Relaxed crystal structures

SrAg (Pnma), relaxed in r2SCAN+rVV10:
{"group": "Pnma", "cell": {"a": 41.353, "b": 4.734, "c": 6.318}, "sites": [["Sr", "4c", 0.0358, 0.25, 0.13], ["Sr", "4c", 0.136, 0.25, 0.3688], ["Sr", "4c", 0.2359, 0.25, 0.6158], ["Sr", "4c", 0.3361, 0.25, 0.3771], ["Sr", "4c", 0.4361, 0.25, 0.1301], ["Ag", "4c", 0.0068, 0.25, 0.6198], ["Ag", "4c", 0.1068, 0.25, 0.8796], ["Ag", "4c", 0.2069, 0.25, 0.1254], ["Ag", "4c", 0.3068, 0.25, 0.8661], ["Ag", "4c", 0.407, 0.25, 0.6203]]}

LiSr4Ag3 (Pmm2), relaxed in r2SCAN+rVV10:
{"group": "Pmm2", "cell": {"a": 4.507, "b": 4.734, "c": 12.08}, "sites": [["Li", "1a", 0, 0, 0], ["Sr", "1a", 0, 0, 0.3135], ["Sr", "1b", 0, 0.5, 0.5854], ["Sr", "1c", 0.5, 0, 0.7948], ["Sr", "1d", 0.5, 0.5, 0.0898], ["Ag", "1b", 0, 0.5, 0.8774], ["Ag", "1c", 0.5, 0, 0.5151], ["Ag", "1d", 0.5, 0.5, 0.3805]]}

Sr2Au3Hg (Cm), relaxed in r2SCAN+rVV10:
{"group": "Cm", "cell": {"a": 11.122, "b": 4.783, "c": 7.517, "beta": 131.61}, "sites": [["Sr", "2a", 0, 0, 0], ["Sr", "2a", 0.0834, 0, 0.5867], ["Au", "2a", 0.3771, 0, 0.1763], ["Au", "2a", 0.3811, 0, 0.5902], ["Au", "2a", 0.705, 0, 0.9965], ["Hg", "2a", 0.7057, 0, 0.4026]]}

Sr3CuAg2 (Pnma), relaxed in r2SCAN+rVV10:
{"group": "Pnma", "cell": {"a": 12.677, "b": 4.508, "c": 12.714}, "sites": [["Sr", "4c", 0.0547, 0.25, 0.1273], ["Sr", "4c", 0.2162, 0.25, 0.8024], ["Sr", "4c", 0.3828, 0.25, 0.0581], ["Cu", "4c", 0.1239, 0.25, 0.3736], ["Ag", "4c", 0.298, 0.25, 0.4925], ["Ag", "4c", 0.4729, 0.25, 0.8162]]}

Sr3CuAg2 (Cmcm), relaxed in r2SCAN+rVV10:
{"group": "Cmcm", "cell": {"a": 4.444, "b": 11.691, "c": 13.821}, "sites": [["Sr", "4c", 0, 0.143, 0.25], ["Sr", "8f", 0, 0.861, 0.0871], ["Cu", "4c", 0, 0.4422, 0.25], ["Ag", "8f", 0, 0.5665, 0.0869]]}

Sr3CuAu2 (Cmcm), relaxed in r2SCAN+rVV10:
{"group": "Cmcm", "cell": {"a": 4.358, "b": 11.42, "c": 13.748}, "sites": [["Sr", "4c", 0, 0.1465, 0.25], ["Sr", "8f", 0, 0.8627, 0.0824], ["Cu", "4c", 0, 0.4444, 0.25], ["Au", "8f", 0, 0.5726, 0.0893]]}

Li5Sr3Cd2 (P4/mbm), relaxed in r2SCAN+rVV10:
{"group": "P4/mbm", "cell": {"a": 11.393, "c": 4.59}, "sites": [["Li", "2c", 0, 0.5, 0.5], ["Li", "8j", 0.069, 0.2394, 0.5], ["Sr", "2a", 0, 0, 0], ["Sr", "4g", 0.1801, 0.6801, 0], ["Cd", "4g", 0.3905, 0.8905, 0]]}

Li7Sr3 (P4/mbm), no spin, relaxed in r2SCAN+rVV10:
{"group": "P4/mbm", "cell": {"a": 11.914, "c": 4.485}, "sites": [["Li", "2c", 0, 0.5, 0.5], ["Li", "8j", 0.0644, 0.2326, 0.5], ["Sr", "2a", 0, 0, 0], ["Sr", "4g", 0.1827, 0.6827, 0], ["Li", "4g", 0.3916, 0.8916, 0]]}

Li5Sr3Cd2 (Cmmm), relaxed in r2SCAN+rVV10:
{"group": "Cmmm", "cell": {"a": 9.719, "b": 13.884, "c": 4.549}, "sites": [["Li", "2d", 0, 0, 0.5], ["Li", "8q", 0.2684, 0.1183, 0.5], ["Sr", "2b", 0.5, 0, 0], ["Sr", "4i", 0, 0.217, 0], ["Cd", "4g", 0.1629, 0, 0]]}
